Relaxed structures: amorphous As44Ge15Te41

A learned potential made each cell by melting and quenching, and set its density. DFT then relaxed only the atoms.

A cell of the glass (As36Ge12Te33), relaxed in r2SCAN-D3:
81
Lattice="13.623 0 0 0 13.623 0 0 0 13.623" pbc="T T T"
Te 8.621 10.376 0.255
As 7.278 5.742 0.386
Te 0.008 6.791 0.411
Te 0.094 2.278 0.805
Te 9.502 12.924 0.849
Te 2.777 9.88 1.14
As 5.834 3.888 1.153
Ge 10.653 9.118 1.345
As 0.968 13.562 1.599
Ge 3.293 0.818 1.651
As 7.821 2.521 1.747
As 12.699 10.487 1.656
As 11.604 2.434 2.377
Te 5.053 12.799 2.672
Te 2.577 6.371 2.923
As 3.003 2.86 3.043
Ge 13.528 6.812 3.165
As 9.912 12.348 3.347
As 6.493 1.218 3.431
As 5.794 4.9 3.417
Te 9.473 8.546 3.602
As 2.053 10.384 3.627
Te 8.32 4.255 3.707
As 13.465 9.383 3.677
As 11.736 0.392 3.806
Te 5.601 8.947 4.162
Te 12.895 3.647 4.355
As 4.965 2.869 4.557
Ge 3.098 8.312 4.553
Ge 8.366 0.105 4.713
Te 1.291 1.795 4.704
As 11.379 7.699 5.283
Te 10.252 1.752 5.503
Te 7.284 7.322 5.782
Te 11.833 11.481 6.347
As 3.935 11.201 6.375
Te 4.242 5.568 6.646
Te 10.057 5.68 6.624
Te 7.3 12.358 6.642
Te 3.433 0.181 6.675
Te 0.35 6.401 6.813
Ge 2.559 7.877 7.037
As 10.623 9.275 6.998
As 1.807 10.402 7.408
As 5.883 0.758 7.53
Te 3.227 3.389 7.861
Te 8.144 3.494 7.902
As 5.943 7.316 8.023
As 13.612 1.838 8.501
As 4.978 10.598 8.551
As 12.261 8.58 8.74
As 11.126 12.545 8.68
Ge 1.117 4.933 9.022
Ge 10.719 6.618 9.004
Ge 7.166 5.452 9.143
As 13.536 13.04 9.087
As 11.288 2.488 9.272
Ge 5.279 12.891 9.439
Te 7.719 9.042 9.665
As 2.744 10.542 9.674
As 2.862 13.038 9.953
Te 2.372 6.992 10.192
Te 12.054 4.791 10.349
Te 11.235 10.486 10.353
As 8.802 6.794 10.516
As 5.453 4.427 10.574
Te 1.318 2.444 10.709
As 7.119 2.733 11.235
Ge 13.49 0.335 11.39
Te 10.998 1.165 11.533
Te 6.853 12.717 11.522
Te 5.751 8.789 11.596
Ge 5.646 6.223 12.221
As 3.34 12.657 12.359
Te 8.847 4.129 12.682
As 3.729 1.411 12.905
Te 3.105 6.372 12.91
As 6.205 1.203 12.988
As 0.971 12.439 13.009
Te 11.016 7.18 13.246
As 0.548 9.521 13.516

A cell of the glass (As34Ge12Te32), relaxed in r2SCAN-D3:
78
Lattice="13.4573 0 0 0 13.4573 0 0 0 13.4573" pbc="T T T"
Te 1.458 13.283 0.106
Te 4.368 8.287 0.232
As 8.282 8.519 0.418
As 12.421 2.894 0.468
As 11.396 5.156 0.754
As 1.172 3.735 1.024
As 4.183 4.654 1.218
As 0.149 6.097 1.331
As 8.06 3.714 1.415
As 5.592 11.471 1.381
As 7.415 13.14 1.543
As 0.461 9.772 1.553
Ge 6.436 1.917 1.786
Te 11.73 8.468 1.899
As 6.411 5.541 2.056
Te 10.463 1.023 2.526
Ge 8.047 9.153 2.8
Te 4.104 8.393 2.965
Te 13.256 11.893 2.987
As 9.764 10.949 3.068
As 9.738 3.439 3.256
As 1.328 2.977 3.36
As 3.562 4.062 3.537
As 5.912 10.221 3.484
As 8.523 13.063 3.707
Te 2.684 12.786 3.776
Ge 5.283 2.352 3.922
Te 9.005 7.054 4.186
As 0.097 4.77 4.674
As 6.706 4.052 5.002
Te 5.16 0.048 5.065
As 13.331 8.262 5.085
Ge 0.121 10.714 5.294
Ge 10.927 8.171 5.548
Ge 10.094 10.46 5.478
Te 8.756 2.488 5.614
As 2.532 11.161 5.805
As 2.073 5.708 5.86
Te 5.315 7.004 6.116
Te 12.424 3.112 6.408
Te 7.714 10.382 6.671
Te 11.805 11.958 6.749
Te 3.188 3.547 6.838
As 10.199 4.41 6.894
As 5.598 4.591 7.156
Ge 7.618 7.667 7.394
As 0.144 8.373 7.64
Te 2.541 13.051 7.697
Te 6.558 0.912 7.976
As 0.973 6.082 8.032
Te 11.096 7.634 8.107
As 3.779 8.909 8.585
As 5.256 12.241 8.825
As 10.207 0.916 8.923
Ge 10.118 3.383 9.23
Te 3.196 6.481 9.392
Ge 7.504 10.947 9.381
Te 6.192 8.498 9.697
As 1.134 11.945 9.666
As 8.067 0.751 10.144
As 12.119 4.522 10.115
Te 1.896 2.654 10.607
Te 2.433 9.906 10.64
Te 9.779 10.428 10.572
Te 8.01 3.481 10.738
Te 8.732 6.475 10.889
Te 11.706 0.421 10.998
Ge 2.315 0.135 11.127
Te 4.878 13.014 11.285
Ge 12.873 2.694 11.497
Te 12.461 8.089 11.467
Ge 11.041 5.903 11.824
Te 1.121 6.582 12.367
Te 13.247 11.159 12.847
Te 9.008 12.009 12.841
As 6.895 10.347 13.013
Te 4.763 2.467 13.37
As 6.531 6.814 13.375

A cell of the glass (As36Ge12Te33), relaxed in r2SCAN-D3:
81
Lattice="13.623 0 0 0 13.623 0 0 0 13.623" pbc="T T T"
As 3.038 6.469 0.026
As 10.514 0.184 0.165
As 12.928 13.051 0.216
As 0.894 5.318 0.429
Te 8.837 10.611 0.513
Te 4.138 2.84 0.963
Te 8.031 3.014 1.126
As 1.649 9.645 1.108
Te 0.036 1.572 1.637
As 10.779 2.261 1.561
Te 13.12 8.215 1.818
As 7.497 8.627 1.759
As 3.397 8.102 1.973
Te 9.447 6.79 2.142
Te 5.12 12.266 2.341
Ge 7.68 11.806 2.546
Ge 1.631 4.496 2.702
Te 5.883 5.991 3.134
As 11.238 9.782 3.081
Te 12.184 12.177 3.411
Te 8.553 0.406 3.621
Ge 8.178 4.732 3.651
As 8.091 9.818 3.934
Te 12.887 4.422 3.96
Te 2.127 6.851 3.956
Te 3.548 2.812 4.914
Ge 4.159 5.335 4.935
Te 2.107 10.661 4.946
As 5.048 12.134 4.934
As 5.892 9.803 5.01
As 6.669 0.307 5.481
As 13.401 2.357 5.507
Te 12.044 8.878 5.546
Ge 13.328 11.203 5.567
As 9.455 11.58 6.098
As 10.704 0.093 6.289
Te 8.385 5.741 6.521
Ge 2.823 8.65 6.631
As 11.809 5.68 6.849
As 1.772 2.894 7.002
As 11.608 3.178 7.016
As 7.312 3.336 6.989
Te 2.385 0.319 7.339
As 4.195 5.916 7.3
As 7.514 12.492 7.301
Ge 6.542 9.447 7.376
Ge 6.339 7.013 7.546
As 0.585 5.865 7.567
Te 12.833 12.814 7.619
Ge 10.775 10.337 7.858
As 5.048 3.709 8.024
Te 0.654 8.44 8.233
Ge 9.188 0.368 8.278
Te 4.282 10.044 8.554
Te 4.675 0.568 8.893
Te 8.596 9.398 8.998
Te 13.044 2.741 9.149
Te 8.452 2.67 9.248
Te 11.021 6.119 9.341
As 13.456 5.285 9.855
Te 6.602 6.73 10.159
As 5.433 4.312 10.425
Te 9.855 12.696 10.418
Ge 4.048 7.986 10.545
As 3.518 12.47 10.569
Te 0.989 11.046 10.716
Te 2.934 4.812 10.756
As 5.728 11.572 11.215
As 13.093 0.172 11.472
As 1.407 1.74 11.454
Te 12.143 9.925 11.543
As 10.792 1.277 11.594
As 4.803 1.667 12.313
As 1.725 8.374 12.545
As 2.923 0.122 12.568
As 12.872 7.76 12.722
Te 4.847 9.581 12.68
Te 6.552 13.424 12.941
Te 11.392 4.18 13.509
Ge 1.627 2.983 13.603
As 8.946 5.165 13.583

A cell of the glass (As34Ge12Te32), relaxed in r2SCAN-D3:
78
Lattice="13.4573 0 0 0 13.4573 0 0 0 13.4573" pbc="T T T"
Te 2.561 9.644 0.004
Ge 6.178 7.586 0.462
Te 6.759 5.06 0.693
As 12.149 7.221 0.677
As 11.909 11.04 0.67
Te 8.802 8.126 0.85
Te 1.044 4.124 1.073
As 3.572 4.772 1.399
Ge 12.079 13.395 1.405
Ge 0.568 10.165 1.651
Ge 4.15 8.44 1.789
Te 11.092 5.1 1.885
As 3.757 0.48 2.492
Te 9.806 13.331 2.746
As 6.273 0.289 2.787
As 10.653 10.783 2.828
As 8.997 6.366 2.91
Te 13.289 7.992 2.899
As 0.474 0.264 3.016
Ge 4.168 2.903 2.966
As 4.421 10.544 3.129
As 3.327 6.511 3.16
As 6.643 2.722 3.312
Te 7.012 10.282 3.55
As 1.057 11.431 3.682
As 5.555 6.115 4.229
Te 0.778 3.074 4.504
Te 10.239 3.36 4.653
As 12.281 11.045 4.708
As 12.055 0.097 4.774
Te 10.053 7.676 4.947
As 3.416 0.366 5
Ge 6.005 8.396 5.153
As 3.26 2.867 5.269
As 5.871 13.445 5.337
Te 3.706 9.564 5.491
As 6.249 2.402 5.753
Te 0.238 5.321 6.176
Ge 8.607 2.207 6.346
As 8.447 6.113 6.319
Te 4.6 5.931 6.634
Ge 11.61 3.928 6.832
Te 0.276 0.406 6.996
Te 9.779 0.004 7.07
As 6.918 7.813 7.379
Te 8.486 10.122 7.4
Te 12.832 8.139 7.548
As 13.407 11.229 7.743
As 10.136 5.51 8.107
As 11.691 1.606 8.223
Te 4.962 0.097 8.413
Te 2.347 3.324 8.537
Te 8.884 3.29 8.855
As 6.591 4.726 9.241
As 11.545 11.6 9.374
As 10.91 9.169 9.465
As 1.041 8.422 9.589
As 1.59 10.898 9.587
Ge 7.364 10.815 9.652
Ge 4.089 2.006 9.985
As 7.179 13.31 10.018
Te 4.99 9.712 10.091
Te 0.309 2.989 10.367
Te 8.006 6.696 10.463
Te 4.034 5.726 10.807
Te 12.696 5.45 10.98
As 5.619 3.609 11.186
As 12.695 8.85 11.249
As 13.22 11.287 11.244
Ge 5.771 7.625 11.449
Te 9.018 9.917 11.524
Te 3.267 0.628 11.994
Te 9.137 12.84 12.32
Te 6.085 13.306 12.44
Te 9.218 2.23 12.998
Ge 9.179 5.498 12.976
As 0.717 6.236 13.04
Te 11.939 2.019 13.235

A cell of the glass (As36Ge12Te34), relaxed in r2SCAN-D3:
82
Lattice="13.6907 0 0 0 13.6907 0 0 0 13.6907" pbc="T T T"
Ge 1.29 12.27 0.181
Ge 6.598 7.519 0.473
As 13.276 3.388 0.707
Te 11.282 10.812 0.898
Te 12.942 5.975 0.952
Te 1.984 2.926 1.685
Te 4.99 12.905 1.691
Te 5.602 1.952 1.961
As 9.749 0.206 2.119
As 12.009 12.983 2.297
Te 9.382 3.974 2.369
As 3.756 9.041 2.443
Te 1.684 12.353 2.786
As 7.252 7.599 2.874
Ge 11.417 5.559 3.016
As 8.643 11.852 2.957
As 3.393 6.762 3.303
As 5.936 9.619 3.419
Te 10.847 8.079 3.52
Te 12.841 1.996 3.711
Te 5.754 5.687 3.752
As 10.046 1.918 3.907
Te 7.053 1.662 4.342
As 0.193 10.676 4.275
As 12.01 12.279 4.67
As 7.101 12.711 4.723
As 9.963 10.947 4.869
Te 3.492 2.81 5.322
As 11.821 5.013 5.412
Te 0.543 5.895 5.393
As 3.157 8.082 5.441
Te 3.837 12.567 5.392
As 5.531 8.734 5.723
Ge 10.649 7.112 5.966
Ge 1.419 11.747 6.207
Ge 13.194 2.089 6.295
As 8.919 12.646 6.421
Ge 1.345 3.7 6.508
Te 8.31 6.696 6.894
Ge 4.224 1.039 7.103
As 10.931 2.714 7.09
Te 7.467 3.665 7.143
Ge 4.609 10.646 7.056
Te 3.943 6.333 7.244
Ge 0.438 0.039 7.306
Te 12.121 8.651 7.509
As 7.998 10.664 7.653
As 6.655 1.067 7.79
Te 2.275 10.308 8.227
Te 12.122 12.592 8.566
As 10.438 0.855 8.725
As 6.036 11.588 8.834
Te 2.436 0.635 8.955
Te 1.488 4.014 9.082
Te 11.371 4.385 9.106
As 1.987 6.645 9.134
As 10.405 8.38 9.428
Te 4.617 3.999 9.595
As 9.55 10.71 9.615
As 7.386 3.947 9.784
Te 5.76 9.223 10.029
As 6.427 1.674 10.197
Ge 11.531 2.162 10.507
As 3.946 6.322 10.713
Te 8.595 0.098 11.076
As 13.302 10.572 11.103
As 0.091 1.331 11.213
Te 13.248 6.563 11.291
Ge 7.889 9.996 11.339
As 11.781 8.662 11.479
As 0.613 3.562 12.148
As 11.663 12.097 12.304
Te 9.841 2.115 12.572
Te 7.27 12.085 12.844
As 2.943 3.191 12.909
Te 8.805 8.117 12.908
As 3.298 5.665 13.046
Te 3.615 13.143 13.022
Te 1.099 9.789 13.087
As 13.094 0.124 13.292
Te 5.829 5.13 13.388
Te 4.608 9.113 13.663

A cell of the glass (As36Ge12Te33), relaxed in r2SCAN-D3:
81
Lattice="13.623 0 0 0 13.623 0 0 0 13.623" pbc="T T T"
Te 2.483 9.225 0.226
Te 1.309 5.406 0.434
Ge 10.389 12.624 1.216
Te 4.717 4.095 1.317
Te 11.987 10.556 1.4
As 6.597 8.811 1.462
Te 10.869 5.454 1.618
As 4.332 7.829 1.556
As 5.872 11.163 1.73
Ge 11.044 2.768 1.95
Te 8.484 1.83 2.155
Te 10.171 8.749 2.533
As 4.086 0.84 2.796
As 2.683 12.387 2.844
As 0.283 0.795 2.933
As 9.387 13.264 3.379
As 1.119 3.05 3.639
As 7.303 11.934 3.635
Te 0.395 8.886 3.668
Te 4.207 10.524 3.838
As 11.818 1.525 4.008
Ge 5.958 0.299 4.232
As 6.976 2.619 4.311
Te 8.172 6.007 4.29
Te 1.938 6.684 4.444
Te 5.59 6.801 4.611
As 1.019 12.718 4.627
Ge 3.049 2.045 4.701
As 11.644 8.403 4.753
As 13.25 2.797 5.605
As 12.461 5.129 5.61
Ge 8.549 10.103 5.703
Te 11.144 10.737 5.814
Te 8.978 2.253 5.941
Te 4.616 3.667 6.114
As 2.238 0.395 6.333
Te 4.765 13.01 6.49
As 0.928 5.853 6.74
Ge 8.711 5.918 6.871
Te 1.321 9.791 7.192
As 8.353 8.294 7.617
Te 7.94 11.973 7.598
Ge 5.272 1.672 7.745
Te 11.039 4.984 7.791
As 13.348 7.811 7.792
Ge 7.618 2.366 8.131
As 1.498 2.96 8.341
As 10.198 13.169 8.298
Te 3.959 7.246 8.422
Te 5.955 9.19 8.402
Te 7.067 4.867 8.59
Te 13.443 1.325 9.509
Te 10.073 8.008 9.594
As 2.843 12.101 9.563
As 1.269 10.23 9.741
As 4.037 1.383 9.833
Te 9.155 1.307 9.921
As 2.422 4.483 10.07
As 0.579 6.922 10.091
Te 11.253 11.769 10.316
As 2.646 8.22 10.518
As 9.14 10.253 10.49
As 4.665 3.576 10.723
As 5.796 13.396 10.705
Ge 1.574 0.099 11.018
As 4.419 11.36 11.232
Te 12.305 3.791 11.502
Te 12.608 8.151 11.899
Ge 1.228 3.698 12.075
As 6.815 8.842 12.618
Te 0.542 11.955 12.7
Te 7.214 6.283 12.753
As 9.194 9.54 12.831
Ge 4.23 2.55 12.902
Te 6.233 0.946 12.983
As 1.99 1.551 13.034
Ge 12.505 5.81 13.18
As 4.648 6.158 13.305
As 3.106 11.735 13.389
Te 8.284 11.918 13.409
Te 11.452 1.098 13.574
